Relaxed surfaces of Co3Ga2 (P4/mmm)

Miller indices refer to the conventional cell with roughly a = 2.8 Å, c = 14.6 Å. A slab's termination, or an adsorbate's site, needn't be the most stable one. Unless it was free, the lattice is the bulk crystal's, which may come from another functional.

A (105) slab (36 Co and 24 Ga atoms, net moment 27.4 μB), relaxed in r2SCAN:
60
Lattice="2.8643 0 0 0 20.1219 0 0 0 24.1826" pbc="T T F"
Ga 1.432 11.97 6.91
Ga 1.432 15.987 6.894
Ga 1.432 7.948 6.951
Ga 1.432 20.018 6.963
Co 0 5.86 7.077
Co 0 9.962 7.083
Co 0 13.981 7.054
Co 0 17.993 7.097
Co 0 1.966 7.203
Co 1.432 3.929 7.153
Co 0 3.869 9.048
Ga 1.432 13.987 9.026
Co 1.432 1.865 9.088
Ga 1.432 5.969 9.068
Co 0 7.983 9.106
Ga 1.432 9.982 9.063
Co 0 11.988 9.086
Co 0 15.993 9.074
Ga 1.432 17.996 9.061
Co 0 20.061 9.183
Co 0 1.833 11.064
Ga 1.432 3.881 11.109
Co 0 5.89 11.08
Ga 1.432 7.919 11.091
Co 0 9.94 11.089
Ga 1.432 11.949 11.079
Co 0 13.962 11.055
Ga 1.432 15.973 11.067
Co 0 18.031 11.118
Co 1.432 19.987 11.108
Ga 1.432 1.846 13.116
Co 0 3.856 13.127
Ga 1.432 5.869 13.104
Co 0 7.879 13.094
Ga 1.432 9.899 13.091
Co 0 11.928 13.102
Ga 1.432 13.937 13.074
Co 0 15.986 13.119
Co 1.432 17.953 13.075
Co 0 19.909 13.064
Co 0 17.879 14.999
Co 0 1.825 15.109
Co 0 5.83 15.097
Ga 1.432 7.836 15.12
Co 0 9.836 15.076
Ga 1.432 11.849 15.114
Co 0 13.949 15.134
Co 1.432 15.953 15.094
Ga 1.432 19.945 15.122
Ga 1.432 3.832 15.156
Co 1.432 13.89 17.03
Co 0 15.852 16.979
Co 0 3.837 17.128
Co 0 7.856 17.1
Co 0 11.958 17.106
Co 0 19.947 17.085
Ga 1.432 9.871 17.232
Ga 1.432 17.922 17.22
Ga 1.432 1.831 17.288
Ga 1.432 5.849 17.273

A (103) slab (30 Co and 20 Ga atoms, net moment 25 μB), relaxed in r2SCAN with the first 20 atoms held:
50
Lattice="2.8643 0 0 0 16.5415 0 0 0 27.1965" pbc="T T F"
Ga 1.432 10.128 11.414
Co 0 1.917 11.45
Co 0 8.175 11.903
Ga 1.432 16.449 11.905
Ga 1.432 6.218 12.389
Co 0 14.492 12.391
Co 0 4.209 12.844
Ga 1.432 12.54 12.88
Co 1.432 2.319 13.371
Co 0 10.59 13.371
Co 0 0.429 13.898
Ga 1.432 8.64 13.861
Co 0 6.687 14.351
Ga 1.432 14.961 14.353
Ga 1.432 4.73 14.837
Co 0 13.004 14.838
Co 0 2.721 15.291
Ga 1.432 11.052 15.328
Co 1.432 0.831 15.818
Co 0 9.102 15.818
Ga 1.432 2.617 7.108
Co 0 0.749 7.637
Ga 1.432 15.348 7.846
Co 0 13.483 8.511
Co 1.432 5.124 8.661
Ga 1.432 11.533 8.826
Co 0 3.302 9.012
Ga 1.432 1.288 9.511
Co 0 9.676 9.494
Ga 1.432 7.719 9.767
Co 0 15.905 9.992
Co 0 5.776 10.391
Ga 1.432 13.971 10.424
Co 1.432 3.831 10.915
Co 0 12.067 10.957
Ga 1.432 7.184 16.325
Co 0 15.462 16.275
Co 0 5.244 16.755
Ga 1.432 13.432 16.932
Co 0 11.481 17.248
Ga 1.432 3.309 17.26
Co 0 1.298 17.692
Ga 1.432 9.616 17.909
Co 1.432 15.955 18.145
Co 0 7.658 18.254
Co 0 14.214 18.812
Ga 1.432 5.78 18.899
Co 0 3.828 19.127
Ga 1.432 1.983 19.843
Co 0 16.408 19.95
